Relaxed surfaces of MnFe3Ge4 (R3)

Miller indices refer to the conventional cell with roughly a = 6.7 Å, c = 8.2 Å. A slab's termination, or an adsorbate's site, needn't be the most stable one. Unless it was free, the lattice is the bulk crystal's, which may come from another functional.

A (01-12) slab (9 Fe, 12 Ge and 3 Mn atoms, net moment 23.1 μB), relaxed in RPBE with the first 8 atoms held:
24
Lattice="4.7316 0 0 0 6.6744 0 0 0 23.8715" pbc="T T F"
Ge 3.073 5.008 10.494
Ge 3.965 1.034 11.13
Fe 0.601 5.765 11.092
Fe 1.712 1.697 11.883
Mn 4.064 3.337 12.024
Ge 1.589 3.97 12.809
Fe 2.995 5.887 12.797
Ge 0.734 0 13.377
Ge 2.885 2.195 6.982
Ge 4.069 4.51 7.572
Fe 0.521 2.426 7.852
Fe 1.733 4.897 8.539
Mn 3.969 0.101 8.574
Ge 1.562 0.595 9.181
Fe 3.015 2.572 9.501
Ge 0.724 3.325 10.072
Ge 3.045 1.648 13.813
Fe 0.589 2.416 14.367
Ge 3.933 4.392 14.755
Fe 1.61 4.921 15.214
Mn 4.054 0.099 15.436
Fe 2.744 2.6 16.01
Ge 1.671 0.412 16.341
Ge 0.368 2.655 16.893

A (01-12) slab (9 Fe, 12 Ge and 3 Mn atoms, net moment 23.2 μB), relaxed in RPBE with the first 12 atoms held:
24
Lattice="4.7316 0 0 0 6.6744 0 0 0 23.8715" pbc="T T F"
Ge 2.885 2.195 5.732
Ge 4.069 4.51 6.322
Fe 0.521 2.426 6.602
Mn 3.969 0.101 7.324
Fe 1.733 4.897 7.289
Ge 1.562 0.595 7.931
Fe 3.015 2.572 8.251
Ge 0.724 3.325 8.822
Ge 3.073 5.008 9.244
Fe 0.601 5.765 9.842
Ge 3.965 1.034 9.88
Fe 1.712 1.697 10.633
Mn 4.025 3.346 10.87
Ge 1.576 3.981 11.564
Fe 3.018 5.851 11.582
Ge 0.73 6.64 12.173
Ge 3.026 1.613 12.588
Fe 0.577 2.404 13.113
Ge 3.923 4.372 13.546
Fe 1.601 4.894 13.999
Mn 4.047 0.085 14.227
Fe 2.746 2.563 14.783
Ge 1.668 0.382 15.127
Ge 0.368 2.639 15.649

A (01-12) slab (9 Fe, 12 Ge and 3 Mn atoms, net moment 23.3 μB), relaxed in RPBE with the first 12 atoms held:
24
Lattice="4.7316 0 0 0 6.6744 0 0 0 23.8715" pbc="T T F"
Ge 0.368 2.655 5.728
Ge 1.671 0.412 6.28
Fe 2.744 2.6 6.611
Mn 4.054 0.099 7.186
Fe 1.61 4.921 7.408
Ge 3.933 4.392 7.867
Fe 0.589 2.416 8.255
Ge 3.045 1.648 8.808
Ge 0.734 0 9.244
Ge 1.589 3.97 9.813
Fe 2.995 5.887 9.824
Mn 4.064 3.337 10.598
Fe 1.726 1.702 10.821
Ge 3.991 1.025 11.544
Fe 0.671 5.807 11.567
Ge 3.13 5.037 12.165
Ge 0.744 3.355 12.565
Fe 3.037 2.594 13.138
Ge 1.59 0.62 13.49
Mn 3.995 0.139 14.1
Fe 1.767 4.917 14.107
Fe 0.561 2.468 14.794
Ge 4.107 4.545 15.084
Ge 2.919 2.241 15.665

A (01-12) slab with H added as an adsorbate (18 Fe, 24 Ge, 1 H and 6 Mn atoms, net moment 46 μB), relaxed in RPBE with the first 24 atoms held:
49
Lattice="4.7316 6.6744 0 -4.7316 6.6744 0 0 0 23.8715" pbc="T T F"
Ge -1.846 8.87 5.732
Ge 2.885 8.87 5.732
Ge -0.663 4.51 6.322
Ge -0.663 11.185 6.322
Fe 0.521 2.426 6.602
Fe 0.521 9.1 6.602
Fe -2.999 4.897 7.289
Fe 1.733 4.897 7.289
Mn -0.763 6.776 7.324
Mn 3.969 6.776 7.324
Ge -3.17 7.27 7.931
Ge 1.562 7.27 7.931
Fe -1.716 2.572 8.251
Fe -1.716 9.247 8.251
Ge 0.724 3.325 8.822
Ge 0.724 9.999 8.822
Ge -1.659 5.008 9.244
Ge 3.073 5.008 9.244
Fe 0.601 5.765 9.842
Fe 0.601 12.439 9.842
Ge -0.767 7.709 9.88
Ge 3.965 7.709 9.88
Fe -3.02 8.371 10.633
Fe 1.712 8.371 10.633
Mn -0.701 3.351 10.858
Mn -0.702 10.017 10.866
Ge 1.593 3.972 11.558
Fe -1.732 5.847 11.588
Fe 3.033 5.845 11.604
Ge 1.563 10.651 11.578
Ge -4.004 6.649 12.16
Ge 0.741 6.645 12.164
Ge -1.705 8.294 12.581
Ge 3.014 8.314 12.61
Fe 0.569 2.397 13.129
Fe 0.581 9.065 13.163
Ge -0.76 4.39 13.439
Ge -0.753 11.031 13.612
Fe 1.637 4.891 13.971
Fe -3.043 4.966 13.991
Mn 4.041 6.747 14.176
Mn -0.692 6.757 14.206
Fe -2.016 9.245 14.769
Fe 2.594 9.387 14.798
Ge 1.69 7.029 15.122
Ge -3.113 7.112 15.092
H -2.691 4.201 15.436
Ge 0.339 2.702 15.641
Ge 0.223 9.007 15.762

A (01-12) slab with S added as an adsorbate (18 Fe, 24 Ge, 6 Mn and 1 S atoms, net moment 43.7 μB), relaxed in RPBE with the first 24 atoms held:
49
Lattice="4.7316 6.6744 0 -4.7316 6.6744 0 0 0 23.8715" pbc="T T F"
Ge -1.846 8.87 5.732
Ge 2.885 8.87 5.732
Ge -0.663 4.51 6.322
Ge -0.663 11.185 6.322
Fe 0.521 2.426 6.602
Fe 0.521 9.1 6.602
Fe -2.999 4.897 7.289
Fe 1.733 4.897 7.289
Mn -0.763 6.776 7.324
Mn 3.969 6.776 7.324
Ge -3.17 7.27 7.931
Ge 1.562 7.27 7.931
Fe -1.716 2.572 8.251
Fe -1.716 9.247 8.251
Ge 0.724 3.325 8.822
Ge 0.724 9.999 8.822
Ge -1.659 5.008 9.244
Ge 3.073 5.008 9.244
Fe 0.601 5.765 9.842
Fe 0.601 12.439 9.842
Ge -0.767 7.709 9.88
Ge 3.965 7.709 9.88
Fe -3.02 8.371 10.633
Fe 1.712 8.371 10.633
Mn -0.703 3.345 10.867
Mn -0.687 10.024 10.88
Ge 1.596 3.978 11.561
Fe 3.042 5.841 11.595
Fe -1.713 5.856 11.562
Ge 1.569 10.656 11.642
Ge -4.004 6.619 12.2
Ge 0.764 6.636 12.172
Ge -1.696 8.277 12.571
Ge 3.017 8.299 12.588
Fe 0.592 2.402 13.114
Fe 0.558 9.032 13.187
Ge -0.805 4.363 13.439
Ge -0.737 11.077 13.597
Fe 1.612 4.88 14.001
Fe -3.056 4.899 14.1
Mn -0.641 6.745 14.196
Mn 4.03 6.841 14.265
Fe -2.044 9.292 14.733
Fe 2.807 9.161 14.837
Ge -3.072 7.096 15.028
Ge 1.709 6.994 15.235
Ge 0.378 2.619 15.651
Ge 0.125 8.941 15.804
S 1.767 10.64 16.109

A (01-12) slab with S added as an adsorbate (18 Fe, 24 Ge, 6 Mn and 1 S atoms, net moment 45.9 μB), relaxed in RPBE with the first 24 atoms held:
49
Lattice="4.7316 6.6744 0 -4.7316 6.6744 0 0 0 23.8715" pbc="T T F"
Ge 0.368 2.655 5.728
Ge 0.368 9.329 5.728
Ge -3.061 7.087 6.28
Ge 1.671 7.087 6.28
Fe -1.988 9.274 6.611
Fe 2.744 9.274 6.611
Mn -0.677 6.774 7.186
Mn 4.054 6.774 7.186
Fe -3.121 4.921 7.408
Fe 1.61 4.921 7.408
Ge -0.799 4.392 7.867
Ge -0.799 11.066 7.867
Fe 0.589 2.416 8.255
Fe 0.589 9.09 8.255
Ge -1.686 8.322 8.808
Ge 3.045 8.322 8.808
Ge -3.998 6.674 9.244
Ge 0.734 6.674 9.244
Ge 1.589 3.97 9.813
Fe -1.737 5.887 9.824
Fe 2.995 5.887 9.824
Ge 1.589 10.644 9.813
Mn -0.668 3.337 10.598
Mn -0.668 10.012 10.598
Fe -3.001 8.385 10.795
Fe 1.727 8.367 10.824
Ge -0.707 1.028 11.529
Fe -4.043 5.801 11.583
Fe 0.641 5.804 11.557
Ge -0.793 7.701 11.584
Ge 3.162 5.037 12.15
Ge -1.623 5.038 12.175
Ge 0.768 3.333 12.542
Ge 0.728 10.02 12.576
Fe -1.686 2.596 13.119
Fe -1.705 9.28 13.244
Ge 1.603 7.306 13.354
Ge -3.101 7.261 13.58
Fe 1.766 4.961 14.022
Mn 3.988 6.811 14.081
Fe -2.958 4.846 14.155
Mn -0.671 6.812 14.156
Fe 0.513 2.436 14.752
Fe 0.569 9.099 14.814
Ge -0.597 4.522 14.997
Ge -0.638 11.236 15.125
Ge 2.946 8.908 15.649
Ge -2.05 9.247 15.874
S -0.36 7.633 16.296

A (01-12) slab with S added as an adsorbate (18 Fe, 24 Ge, 6 Mn and 1 S atoms, net moment 46.3 μB), relaxed in RPBE with the first 24 atoms held:
49
Lattice="4.7316 6.6744 0 -4.7316 6.6744 0 0 0 23.8715" pbc="T T F"
Ge 0.368 2.655 5.728
Ge 0.368 9.329 5.728
Ge -3.061 7.087 6.28
Ge 1.671 7.087 6.28
Fe -1.988 9.274 6.611
Fe 2.744 9.274 6.611
Mn -0.677 6.774 7.186
Mn 4.054 6.774 7.186
Fe -3.121 4.921 7.408
Fe 1.61 4.921 7.408
Ge -0.799 4.392 7.867
Ge -0.799 11.066 7.867
Fe 0.589 2.416 8.255
Fe 0.589 9.09 8.255
Ge -1.686 8.322 8.808
Ge 3.045 8.322 8.808
Ge -3.998 6.674 9.244
Ge 0.734 6.674 9.244
Ge 1.589 3.97 9.813
Fe -1.737 5.887 9.824
Fe 2.995 5.887 9.824
Ge 1.589 10.644 9.813
Mn -0.668 3.337 10.598
Mn -0.668 10.012 10.598
Fe -2.982 8.363 10.828
Fe 1.718 8.4 10.842
Fe -4.057 5.818 11.564
Fe 0.718 5.795 11.576
Ge -0.711 7.727 11.617
Ge 3.951 7.69 11.605
Ge -1.568 5.058 12.114
Ge 3.135 5.055 12.169
Ge 0.766 3.268 12.531
Ge 0.758 10.073 12.615
Fe -1.673 2.631 13.22
Fe -1.66 9.289 13.295
Ge -3.292 7.19 13.549
Fe 1.532 5.075 13.907
Ge 1.75 7.43 13.932
Mn -0.642 6.72 14.031
Fe -2.759 4.89 14.104
Mn -0.519 11.976 14.47
Fe 0.845 2.602 14.784
Fe 0.267 9.403 14.886
Ge -0.629 4.375 14.956
Ge 3.974 7.733 15.32
Ge 2.601 3.979 15.828
Ge -1.791 8.145 15.752
S 0.952 11.206 16.06

A (01-12) slab (18 Fe, 24 Ge and 6 Mn atoms, net moment 46.1 μB), relaxed in RPBE with the first 24 atoms held:
48
Lattice="4.7316 6.6744 0 -4.7316 6.6744 0 0 0 23.8715" pbc="T T F"
Ge -1.846 8.87 5.732
Ge 2.885 8.87 5.732
Ge -0.663 4.51 6.322
Ge -0.663 11.185 6.322
Fe 0.521 2.426 6.602
Fe 0.521 9.1 6.602
Fe -2.999 4.897 7.289
Fe 1.733 4.897 7.289
Mn -0.763 6.776 7.324
Mn 3.969 6.776 7.324
Ge -3.17 7.27 7.931
Ge 1.562 7.27 7.931
Fe -1.716 2.572 8.251
Fe -1.716 9.247 8.251
Ge 0.724 3.325 8.822
Ge 0.724 9.999 8.822
Ge -1.659 5.008 9.244
Ge 3.073 5.008 9.244
Fe 0.601 5.765 9.842
Fe 0.601 12.439 9.842
Ge -0.767 7.709 9.88
Ge 3.965 7.709 9.88
Fe -3.02 8.371 10.633
Fe 1.712 8.371 10.633
Mn -0.706 3.346 10.868
Mn -0.705 10.022 10.868
Ge 1.577 3.98 11.563
Fe -1.713 5.847 11.583
Fe 3.021 5.847 11.583
Ge 1.578 10.653 11.564
Ge -3.999 6.639 12.171
Ge 0.733 6.638 12.17
Ge -1.704 8.289 12.586
Ge 3.027 8.286 12.586
Fe 0.578 2.402 13.113
Fe 0.579 9.075 13.117
Ge -0.805 4.369 13.549
Ge -0.805 11.045 13.549
Fe -3.126 4.895 13.993
Fe 1.605 4.893 13.993
Mn -0.683 6.758 14.22
Mn 4.05 6.761 14.226
Fe -1.986 9.235 14.781
Fe 2.746 9.231 14.783
Ge -3.059 7.053 15.126
Ge 1.667 7.053 15.127
Ge 0.367 2.624 15.651
Ge 0.366 9.304 15.653
